Relaxed point defects in AlZr3 (Pm-3m)

Each is one defect in a periodic cell, named by the atoms that it adds and removes. Nearby atoms may have rearranged, and its site needn't be the most stable one. Unless it was free, the lattice is the bulk crystal's, which may come from another functional.

One interstitial He atom (Al4HeZr12), relaxed in r2SCAN with the lattice free:
17
Lattice="-4.4089 -4.4146 -4.4144 -4.4143 -4.4091 4.4144 -4.4144 4.4145 -4.4089" pbc="T T T"
Zr -10.974 -2.26 -4.46
Zr -6.57 -2.286 -4.481
Al -8.743 -0.039 -4.481
Zr -6.43 2.019 -4.383
Al -8.884 -4.35 -4.341
Zr -4.428 -2.395 -2.386
Zr -10.974 -4.469 -2.251
Zr -6.571 -4.49 -2.277
Zr -8.765 -2.26 -2.251
Zr -6.539 -0.076 -2.24
Zr -4.335 2.128 -2.24
He -3.116 -1.295 -1.286
Zr -6.539 -2.249 -0.067
Al -8.786 -0.076 -0.067
Al -8.743 -4.491 -0.029
Zr -6.43 -4.392 2.029
Zr -4.335 -2.249 2.137
